Relaxed structures: P-6m2 NbN(10-10) on R3c LiNbO3(11-20)

9 cells of NbN(10-10) on 2 of LiNbO3(11-20), with [0001] along [1-100]; the film is strained by +4.2% and +2.8% in the plane and −1.8% along its normal. The learned potential PET-MAD placed the film on the substrate, for up to three pairs of terminations. DFT then relaxed up to 6 Å on each side of the interface, with the rest of the substrate held and the rest of the film rigid, and the same atoms of each slab alone.

The interface (32 Li, 45 N, 77 Nb and 96 O atoms), relaxed in r2SCAN+rVV10:
250
Lattice="-4.7779 7.4553 0 -6.1627 -7.4553 0 0 0 44.8" pbc="T T F"
O -6.888 -0.925 6.536
O -1.418 -0.925 6.536
O -8.473 2.185 6.662
O -3.003 2.185 6.662
O -5.581 -3.343 6.768
O -4.889 4.113 6.768
Li -8.106 -3.662 7.303
Li -8.11 0.301 7.278
Li -2.639 0.301 7.278
Li -7.414 3.794 7.303
Nb -5.508 -1.526 7.449
Nb -4.816 5.929 7.449
Nb -5.24 -5.134 7.576
O -10.21 0.363 7.607
O -4.74 0.363 7.607
Nb -4.548 2.321 7.576
O -8.927 -2.017 8.298
O -3.457 -2.017 8.298
O -7.115 -4.772 8.509
O -6.423 2.683 8.509
O -6.179 -1.837 9.146
O -5.487 5.618 9.146
O -4.457 -4.657 9.201
O -3.764 2.798 9.201
O -7.661 0.341 9.332
O -2.19 0.341 9.332
Nb -8.133 -1.637 9.936
Nb -2.662 -1.637 9.936
Nb -7.544 2.082 10.015
Nb -2.074 2.082 10.015
Li -5.904 -3.63 10.095
Li -5.211 3.826 10.095
Li -5.6 -0.095 10.169
Li -0.13 -0.095 10.169
O -7.93 -3.354 10.677
O -7.237 4.102 10.677
O -6.49 -5.724 10.945
O -5.798 1.732 10.945
O -9.518 -0.951 10.985
O -4.047 -0.951 10.985
O -6.732 -0.993 11.593
O -1.261 -0.993 11.593
O -8.508 1.812 11.669
O -3.038 1.812 11.669
O -5.181 -3.381 11.923
O -4.489 4.075 11.923
Nb -5.615 -5.351 12.586
Li -8.548 -3.725 12.586
Nb -5.268 -1.624 12.586
Li -8.202 0.002 12.586
Li -2.732 0.002 12.586
Nb -4.922 2.104 12.586
Li -7.856 3.73 12.586
Nb -4.576 5.832 12.586
O -10.306 0.347 13.25
O -4.835 0.347 13.25
O -8.842 -1.937 13.489
O -3.372 -1.937 13.489
O -7.073 -4.697 13.576
O -6.381 2.758 13.576
O -4.338 -4.697 14.153
O -6.107 -1.937 14.24
O -3.646 2.758 14.153
O -5.414 5.518 14.24
O -7.571 0.347 14.479
O -2.1 0.347 14.479
Li -5.813 -3.725 15.143
Nb -8.004 -1.624 15.143
Nb -2.533 -1.624 15.143
Li -10.937 0.002 15.143
Li -5.467 0.002 15.143
Nb -7.657 2.104 15.143
Nb -2.187 2.104 15.143
Li -5.12 3.73 15.143
O -7.917 -3.381 15.806
O -7.224 4.075 15.806
O -6.453 -5.665 16.045
O -5.761 1.791 16.045
O -9.462 -0.969 16.133
O -3.992 -0.969 16.133
O -6.727 -0.969 16.709
O -1.257 -0.969 16.709
O -8.496 1.791 16.796
O -3.025 1.791 16.796
O -5.181 -3.381 17.035
O -4.489 4.075 17.035
Nb -5.615 -5.351 17.699
Li -8.548 -3.725 17.699
Nb -5.268 -1.624 17.699
Li -8.202 0.002 17.699
Li -2.732 0.002 17.699
Nb -4.922 2.104 17.699
Li -7.856 3.73 17.699
Nb -4.576 5.832 17.699
O -10.306 0.347 18.363
O -4.835 0.347 18.363
O -8.842 -1.937 18.602
O -3.372 -1.937 18.602
O -7.073 -4.697 18.689
O -6.381 2.758 18.689
O -4.338 -4.697 19.265
O -3.646 2.758 19.265
O -6.107 -1.937 19.352
O -5.414 5.518 19.352
O -7.571 0.347 19.592
O -2.1 0.347 19.592
Li -5.813 -3.725 20.255
Nb -8.004 -1.624 20.255
Nb -2.533 -1.624 20.255
Li -10.937 0.002 20.255
Li -5.467 0.002 20.255
Nb -7.657 2.104 20.255
Nb -2.187 2.104 20.255
Li -5.12 3.73 20.255
O -7.917 -3.381 20.919
O -7.224 4.075 20.919
O -6.452 -5.669 21.149
O -3.987 -0.932 21.225
O -5.762 1.804 21.161
O -9.439 -1.037 21.325
O -6.7 -0.942 21.777
O -8.56 1.741 21.837
O -1.29 -1.016 21.895
O -2.974 1.847 21.947
O -5.245 -3.372 22.135
O -4.422 4.092 22.286
Li -8.212 0.01 22.631
Li -2.839 0.005 22.725
Nb -5.614 -5.361 22.819
Li -8.55 -3.707 22.778
Nb -5.232 -1.607 22.755
Nb -4.938 2.146 22.797
Li -7.789 3.685 22.973
Nb -4.675 5.841 22.999
O -4.713 0.379 23.442
O -10.36 0.326 23.502
O -3.4 -1.913 23.742
O -7.142 -4.77 23.819
O -6.256 2.814 23.812
O -8.966 -2.05 23.931
O -4.275 -4.72 24.165
O -6.135 -1.826 24.384
O -7.556 0.306 24.367
O -5.567 5.596 24.645
O -3.523 2.646 24.927
Li -5.398 0.257 25.215
Nb -7.872 -1.484 25.289
Nb -2.757 -1.724 25.538
Li -5.437 -3.451 25.638
O -1.996 0.342 25.648
Nb -8.267 1.673 25.563
Nb -1.856 2.261 25.555
Li -5.526 3.187 25.624
Li -10.928 0.008 25.712
O -2.981 -3.588 26.048
O -5.715 -5.461 26.109
O -7.425 -3.202 26.051
O -4.42 -1.124 26.089
O -9.05 -0.197 26.142
O -6.408 1.524 26.173
N -6.862 -0.893 27.57
N -1.742 2.424 27.643
N -5.188 -3.265 27.734
N -2.505 -1.62 27.707
N -8.404 1.731 27.693
N -0.093 -0.061 27.803
N -4.194 0.932 27.772
N -5.697 3.414 27.783
N -3.264 5.007 27.756
Nb -5.695 -5.369 28.147
Nb -7.294 -2.874 28.242
Nb -4.736 -1.228 28.195
Nb -6.275 1.303 28.181
Nb -3.115 -3.676 28.255
Nb -8.911 -0.414 28.28
Nb -2.148 0.41 28.316
Nb -3.771 2.918 28.355
Nb -5.247 5.424 28.384
N -6.511 -4.123 29.994
N -3.902 -2.466 30.011
N -8.072 -1.634 30.024
N -5.525 -0.008 29.991
N -9.661 0.851 30.008
N -7.103 2.513 29.997
N -1.343 -0.809 30.079
N -2.907 1.662 30.059
N -4.495 4.165 30.094
Nb -4.408 -4.537 30.828
Nb -6.001 -2.052 30.831
Nb -3.428 -0.401 30.843
Nb -7.586 0.435 30.825
Nb -0.823 1.266 30.839
Nb -5.012 2.084 30.854
Nb -2.407 3.753 30.853
Nb -6.61 4.57 30.86
Nb -4.003 6.24 30.873
N -5.201 -3.294 32.522
N -2.616 -1.637 32.522
N -6.793 -0.809 32.522
N -0.03 0.02 32.522
N -4.208 0.848 32.522
N -8.386 1.676 32.522
N -1.623 2.505 32.522
N -5.801 3.333 32.522
N -3.216 4.99 32.522
Nb -5.7 -5.366 33.353
Nb -3.115 -3.709 33.353
Nb -7.293 -2.881 33.353
Nb -4.708 -1.224 33.353
Nb -8.886 -0.396 33.353
Nb -2.123 0.432 33.353
Nb -6.301 1.261 33.353
Nb -3.715 2.918 33.353
Nb -5.308 5.403 33.353
N -6.497 -4.123 35.02
N -3.912 -2.466 35.02
N -8.09 -1.638 35.02
N -1.327 -0.809 35.02
N -5.505 0.019 35.02
N -9.682 0.847 35.02
N -2.919 1.676 35.02
N -7.097 2.504 35.02
N -4.512 4.161 35.02
Nb -4.407 -4.539 35.87
Nb -6 -2.054 35.87
Nb -3.415 -0.397 35.87
Nb -7.593 0.431 35.87
Nb -0.83 1.26 35.87
Nb -5.007 2.088 35.87
Nb -2.422 3.745 35.87
Nb -6.6 4.573 35.87
Nb -4.015 6.23 35.87
N -5.204 -3.297 37.575
N -2.619 -1.64 37.575
N -6.797 -0.812 37.575
N -0.034 0.017 37.575
N -4.212 0.845 37.575
N -8.39 1.673 37.575
N -1.627 2.502 37.575
N -5.805 3.33 37.575
N -3.219 4.987 37.575
Nb -5.699 -5.365 38.284
Nb -3.114 -3.709 38.284
Nb -7.292 -2.88 38.284
Nb -4.707 -1.224 38.284
Nb -8.885 -0.395 38.284
Nb -2.122 0.433 38.284
Nb -6.3 1.262 38.284
Nb -3.715 2.918 38.284
Nb -5.307 5.403 38.284

The strained slab of P-6m2 NbN(10-10) alone (45 N and 45 Nb atoms), relaxed in r2SCAN+rVV10:
90
Lattice="-4.7779 7.4553 0 -6.1627 -7.4553 0 0 0 24" pbc="T T F"
N -6.156 -7.439 6.75
N -7.748 -4.954 6.75
N -5.163 -3.298 6.75
N -9.341 -2.469 6.75
N -2.578 -1.641 6.75
N -6.756 -0.813 6.75
N -4.171 0.844 6.75
N -8.348 1.673 6.75
N -5.763 3.329 6.75
Nb -5.66 -5.368 7.3
Nb -3.075 -3.712 7.3
Nb -7.253 -2.883 7.3
Nb -4.667 -1.226 7.3
Nb -8.845 -0.398 7.3
Nb -2.082 0.43 7.3
Nb -6.26 1.259 7.3
Nb -3.675 2.915 7.3
Nb -5.268 5.401 7.3
N -6.456 -4.126 9.052
N -3.871 -2.469 9.052
N -8.048 -1.641 9.052
N -1.286 -0.813 9.052
N -5.463 0.016 9.052
N -9.641 0.844 9.052
N -2.878 1.673 9.052
N -7.056 2.501 9.052
N -4.471 4.158 9.052
Nb -6.952 -6.197 9.867
Nb -4.367 -4.54 9.867
Nb -8.545 -3.712 9.867
Nb -5.96 -2.055 9.867
Nb -10.137 -1.227 9.867
Nb -3.374 -0.398 9.867
Nb -7.552 0.43 9.867
Nb -4.967 2.087 9.867
Nb -6.56 4.572 9.867
N -6.155 -7.439 11.546
N -7.747 -4.954 11.546
N -5.162 -3.297 11.546
N -9.34 -2.469 11.546
N -2.577 -1.64 11.546
N -6.755 -0.812 11.546
N -4.17 0.845 11.546
N -8.347 1.673 11.546
N -5.762 3.33 11.546
Nb -5.662 -5.369 12.376
Nb -3.077 -3.712 12.376
Nb -7.254 -2.884 12.376
Nb -4.669 -1.227 12.376
Nb -8.847 -0.399 12.376
Nb -2.084 0.429 12.376
Nb -6.262 1.258 12.376
Nb -3.677 2.914 12.376
Nb -5.27 5.4 12.376
N -6.458 -4.126 14.043
N -3.873 -2.469 14.043
N -8.051 -1.641 14.043
N -1.288 -0.812 14.043
N -5.466 0.016 14.043
N -9.644 0.844 14.043
N -2.881 1.673 14.043
N -7.059 2.501 14.043
N -4.473 4.158 14.043
Nb -6.954 -6.199 14.894
Nb -4.369 -4.542 14.894
Nb -8.546 -3.714 14.894
Nb -5.961 -2.057 14.894
Nb -10.139 -1.229 14.894
Nb -3.376 -0.4 14.894
Nb -7.554 0.428 14.894
Nb -4.969 2.085 14.894
Nb -6.561 4.57 14.894
N -6.158 -7.442 16.598
N -7.751 -4.957 16.598
N -5.166 -3.3 16.598
N -9.344 -2.472 16.598
N -2.581 -1.643 16.598
N -6.758 -0.815 16.598
N -4.173 0.842 16.598
N -8.351 1.67 16.598
N -5.766 3.327 16.598
Nb -5.661 -5.369 17.307
Nb -3.076 -3.712 17.307
Nb -7.253 -2.883 17.307
Nb -4.668 -1.227 17.307
Nb -8.846 -0.398 17.307
Nb -2.083 0.43 17.307
Nb -6.261 1.258 17.307
Nb -3.676 2.915 17.307
Nb -5.269 5.4 17.307

The interface (32 Li, 45 N, 77 Nb and 96 O atoms), relaxed in r2SCAN+rVV10:
250
Lattice="-4.7779 7.4553 0 -6.1627 -7.4553 0 0 0 46.08" pbc="T T F"
O -6.999 -5.288 6.814
O -6.306 2.167 6.814
O -6.818 -1.131 7.471
O -1.348 -1.131 7.471
O -4.98 -3.399 7.7
O -4.288 4.056 7.7
Nb -5.865 -5.178 8.108
Nb -5.172 2.277 8.108
Nb -5.367 -1.574 8.349
O -10.072 0.359 8.304
O -4.601 0.359 8.304
Nb -4.675 5.881 8.349
Li -8.159 -0.143 8.44
Li -2.688 -0.143 8.44
Li -3.173 -3.646 8.56
Li -2.48 3.81 8.56
O -8.807 -1.858 9.29
O -3.337 -1.858 9.29
O -7.074 -4.636 9.421
O -6.381 2.819 9.421
O -4.299 -4.791 9.878
O -3.607 2.665 9.878
O -6.063 -1.877 10.043
O -5.37 5.578 10.043
O -7.497 0.346 10.267
O -2.027 0.346 10.267
Li -5.8 -3.806 10.892
Nb -7.687 2.105 10.941
Nb -2.216 2.105 10.941
Li -5.108 3.649 10.892
Nb -8.019 -1.608 10.955
Nb -2.549 -1.608 10.955
Li -5.571 -0.018 11.102
Li -0.101 -0.018 11.102
O -7.939 -3.37 11.594
O -7.246 4.085 11.594
O -6.432 -5.655 11.851
O -9.468 -0.936 11.938
O -3.998 -0.936 11.938
O -5.74 1.8 11.851
O -6.721 -0.958 12.516
O -1.251 -0.958 12.516
O -8.493 1.79 12.602
O -3.023 1.79 12.602
O -5.181 -3.381 12.845
O -4.489 4.075 12.845
Nb -5.615 -5.351 13.508
Li -8.548 -3.725 13.508
Nb -5.268 -1.624 13.508
Li -8.202 0.002 13.508
Li -2.732 0.002 13.508
Nb -4.922 2.104 13.508
Li -7.856 3.73 13.508
Nb -4.576 5.832 13.508
O -10.306 0.347 14.172
O -4.835 0.347 14.172
O -8.842 -1.937 14.411
O -3.372 -1.937 14.411
O -7.073 -4.697 14.498
O -6.381 2.758 14.498
O -4.338 -4.697 15.075
O -3.646 2.758 15.075
O -6.107 -1.937 15.162
O -5.414 5.518 15.162
O -7.571 0.347 15.401
O -2.1 0.347 15.401
Li -5.813 -3.725 16.065
Nb -8.004 -1.624 16.065
Nb -2.533 -1.624 16.065
Li -10.937 0.002 16.065
Li -5.467 0.002 16.065
Nb -7.657 2.104 16.065
Nb -2.187 2.104 16.065
Li -5.12 3.73 16.065
O -7.917 -3.381 16.728
O -7.224 4.075 16.728
O -6.453 -5.665 16.967
O -5.761 1.791 16.967
O -9.462 -0.969 17.055
O -3.992 -0.969 17.055
O -6.727 -0.969 17.631
O -1.257 -0.969 17.631
O -8.496 1.791 17.718
O -3.025 1.791 17.718
O -5.181 -3.381 17.957
O -4.489 4.075 17.957
Nb -5.615 -5.351 18.621
Li -8.548 -3.725 18.621
Nb -5.268 -1.624 18.621
Li -8.202 0.002 18.621
Li -2.732 0.002 18.621
Nb -4.922 2.104 18.621
Li -7.856 3.73 18.621
Nb -4.576 5.832 18.621
O -10.306 0.347 19.284
O -4.835 0.347 19.284
O -8.842 -1.937 19.523
O -3.372 -1.937 19.523
O -7.073 -4.697 19.611
O -6.381 2.758 19.611
O -4.338 -4.697 20.187
O -3.646 2.758 20.187
O -6.107 -1.937 20.274
O -5.414 5.518 20.274
O -7.571 0.347 20.513
O -2.1 0.347 20.513
Li -5.813 -3.725 21.177
Nb -8.004 -1.624 21.177
Nb -2.533 -1.624 21.177
Li -10.937 0.002 21.177
Li -5.467 0.002 21.177
Nb -7.657 2.104 21.177
Nb -2.187 2.104 21.177
Li -5.12 3.73 21.177
O -7.917 -3.381 21.841
O -7.224 4.075 21.841
O -6.475 -5.621 22.12
O -5.764 1.766 22.078
O -9.476 -0.977 22.167
O -3.975 -1.03 22.251
O -1.266 -0.933 22.728
O -8.527 1.698 22.725
O -3.055 1.779 22.816
O -6.769 -0.982 22.865
O -4.571 4.069 23.066
O -5.171 -3.307 23.221
Li -2.794 0.012 23.598
Li -8.336 -0.001 23.655
Nb -4.95 2.117 23.731
Nb -4.573 5.85 23.67
Nb -5.59 -5.334 23.797
Li -3.089 -3.736 23.778
Nb -5.373 -1.598 23.943
Li -8.436 -3.894 23.955
O -10.258 0.295 24.388
O -4.784 0.351 24.48
O -8.912 -1.977 24.712
O -6.355 2.688 24.83
O -6.86 -4.675 24.889
O -3.453 -1.944 24.869
O -8.789 2.475 25.038
O -3.643 2.772 25.179
O -5.532 5.6 25.297
O -6.303 -1.853 25.627
O -1.874 0.464 25.886
Li -6.033 -7.225 26.219
Nb -2.396 -1.489 26.308
Li -6.125 -4.001 26.549
Nb -8.331 -1.848 26.5
Nb -7.574 2.261 26.482
Li -4.902 4.044 26.509
Nb -3.278 1.608 26.61
Li -5.693 -0.16 26.691
O -7.678 0.331 26.721
O -8.521 -3.692 27.027
O -10.02 -1.317 27.066
O -3.804 -0.365 27.085
O -5.192 1.819 27.069
O -6.851 4.213 27.056
O -4.466 -4.647 27.268
N -1.511 -0.965 28.567
N -2.94 1.645 28.611
N -8.087 -1.738 28.702
N -7.22 2.308 28.703
N -4.631 4.028 28.717
N -6.597 -4.249 28.772
N -4.087 -2.514 28.816
N -5.696 -0.189 28.813
N -9.909 0.726 28.763
Nb -4.546 -4.652 29.243
Nb -5.152 1.988 29.203
Nb -2.508 3.661 29.248
Nb -6.723 4.447 29.243
Nb -4.173 6.092 29.181
Nb -3.575 -0.553 29.251
Nb -7.693 0.294 29.278
Nb -0.869 1.17 29.318
Nb -6.078 -2.163 29.39
N -2.733 -1.751 31.033
N -0.196 -0.121 31.027
N -4.331 0.747 30.986
N -8.514 1.543 31.027
N -1.775 2.403 31.034
N -5.948 3.218 31.009
N -3.345 4.881 31
N -5.335 -3.409 31.084
N -6.955 -0.915 31.077
Nb -3.246 -3.827 31.842
Nb -9.031 -0.518 31.838
Nb -2.264 0.312 31.836
Nb -6.437 1.146 31.838
Nb -3.851 2.804 31.83
Nb -5.445 5.284 31.833
Nb -5.841 -5.489 31.855
Nb -7.439 -3.004 31.863
Nb -4.835 -1.337 31.868
N -6.632 -4.24 33.523
N -4.047 -2.583 33.523
N -8.225 -1.755 33.523
N -1.462 -0.927 33.523
N -5.64 -0.098 33.523
N -9.817 0.73 33.523
N -3.054 1.558 33.523
N -7.232 2.387 33.523
N -4.647 4.044 33.523
Nb -4.547 -4.655 34.354
Nb -6.139 -2.17 34.354
Nb -3.554 -0.514 34.354
Nb -7.732 0.315 34.354
Nb -0.969 1.143 34.354
Nb -5.147 1.971 34.354
Nb -2.562 3.628 34.354
Nb -6.739 4.457 34.354
Nb -4.154 6.113 34.354
N -5.343 -3.412 36.02
N -2.758 -1.755 36.02
N -6.936 -0.927 36.02
N -0.173 -0.099 36.02
N -4.351 0.73 36.02
N -8.528 1.558 36.02
N -1.766 2.386 36.02
N -5.943 3.215 36.02
N -3.358 4.872 36.02
Nb -5.838 -5.485 36.871
Nb -3.253 -3.828 36.871
Nb -7.431 -3 36.871
Nb -4.846 -1.343 36.871
Nb -9.024 -0.515 36.871
Nb -2.261 0.313 36.871
Nb -6.439 1.142 36.871
Nb -3.853 2.799 36.871
Nb -5.446 5.284 36.871
N -6.636 -4.243 38.576
N -4.051 -2.586 38.576
N -8.228 -1.758 38.576
N -1.466 -0.93 38.576
N -5.643 -0.101 38.576
N -9.821 0.727 38.576
N -3.058 1.556 38.576
N -7.236 2.384 38.576
N -4.651 4.041 38.576
Nb -4.546 -4.655 39.285
Nb -6.138 -2.17 39.285
Nb -3.553 -0.513 39.285
Nb -7.731 0.315 39.285
Nb -0.968 1.144 39.285
Nb -5.146 1.972 39.285
Nb -2.561 3.629 39.285
Nb -6.739 4.457 39.285
Nb -4.153 6.114 39.285
